Relaxed structures: Im-3m K(100) on C2221 Y3TaO7(010)

2 cells of K(100) on 1 of Y3TaO7(010), with [011] along [001]; the film is strained by −0.7% and −1.0% in the plane and +2.2% along its normal. The learned potential PET-MAD placed the film on the substrate, for up to three pairs of terminations. DFT then relaxed up to 6 Å on each side of the interface, with the rest of the substrate held and the rest of the film rigid, and the same atoms of each slab alone.

The interface (K10O56Ta8Y24), relaxed in r2SCAN+rVV10:
98
Lattice="7.4245 0 0 0 7.4513 0 0 0 48" pbc="T T F"
O 1.857 7.445 7.399
Y 1.898 1.614 8.678
Y 1.816 5.825 8.681
O 1.857 3.72 9.426
O 3.884 1.573 9.726
O 7.311 1.581 9.686
O 3.827 5.861 9.691
O 7.254 5.867 9.734
O 1.857 7.448 10.302
Ta 3.769 0.025 10.865
Y 0.109 3.518 10.948
Ta 7.372 7.423 10.865
Y 3.6 3.925 10.953
O 5.569 7.449 11.634
O 5.569 3.727 12.043
O 0.178 1.525 12.239
O 3.531 5.932 12.243
O 3.42 1.295 12.326
O 1.853 3.727 12.306
O 0.297 6.171 12.335
Y 5.521 1.727 13.341
Y 5.618 5.725 13.34
Y 1.804 1.944 13.707
Y 1.91 5.505 13.711
O 5.568 0 14.708
O 1.856 0 14.809
O 7.117 2.353 14.825
O 4.02 5.098 14.825
O 3.9 2.202 14.872
O 7.236 5.249 14.872
O 1.856 3.726 15.456
Y 3.712 0.195 16.16
Ta 0 3.718 16.16
Ta 3.712 3.733 16.16
Y 0 7.256 16.16
O 5.568 3.726 16.865
O 3.524 2.202 17.448
O 0.188 5.249 17.448
O 5.568 0 17.511
O 0.308 2.353 17.495
O 3.405 5.098 17.495
O 1.856 0 17.613
Y 5.622 1.991 18.593
Y 5.515 5.46 18.593
Y 1.91 1.735 18.961
Y 1.802 5.716 18.961
O 5.568 3.726 19.941
O 1.856 3.726 20.043
O 4.02 1.372 20.059
O 7.236 1.524 20.106
O 3.9 5.928 20.106
O 7.117 6.079 20.059
O 1.856 0 20.689
Ta 3.712 0.008 21.394
Y 0 3.531 21.394
Y 3.712 3.921 21.394
Ta 0 7.444 21.394
O 5.568 0 22.098
O 3.405 1.372 22.729
O 0.188 1.524 22.682
O 5.568 3.726 22.745
O 3.524 5.928 22.682
O 0.308 6.079 22.729
O 1.856 3.726 22.846
Y 5.544 1.787 23.806
Y 5.603 5.667 23.803
Y 1.8 2.01 24.22
Y 1.91 5.444 24.22
O 5.56 0.002 25.071
O 3.917 2.234 25.291
O 3.991 5.158 25.335
O 7.226 5.228 25.307
O 1.863 0.001 25.443
O 7.159 2.283 25.366
O 1.862 3.727 25.906
Y 3.863 0.266 26.449
Y 7.268 7.21 26.419
Ta 3.692 3.757 26.704
Ta 0.061 3.7 26.756
O 5.582 3.745 27.228
O 5.578 7.434 27.825
O 3.603 2.117 27.876
O 0.159 5.338 27.909
O 0.264 2.334 28.078
O 3.433 5.107 28.051
Y 5.625 1.951 28.985
Y 5.503 5.447 28.975
K 1.688 6.875 29.602
K 2.327 3.313 29.927
O 5.413 3.695 30.134
K 6.565 3.774 32.458
K 3.889 0.017 32.882
K 7.182 0.024 35.079
K 3.47 3.75 35.079
K 3.482 0.021 37.734
K 7.194 3.746 37.734
K 7.214 0.022 40.517
K 3.502 3.748 40.517

The strained slab of Im-3m K(100) alone (K10), relaxed in r2SCAN+rVV10:
10
Lattice="7.4245 0 0 0 7.4513 0 0 0 24" pbc="T T F"
K 3.458 3.705 6.67
K 7.173 7.43 6.67
K 7.154 3.71 9.485
K 3.449 7.436 9.486
K 3.435 3.715 12.005
K 7.147 7.441 12.005
K 7.159 3.712 14.661
K 3.447 7.438 14.661
K 3.467 3.713 17.444
K 7.179 7.439 17.444
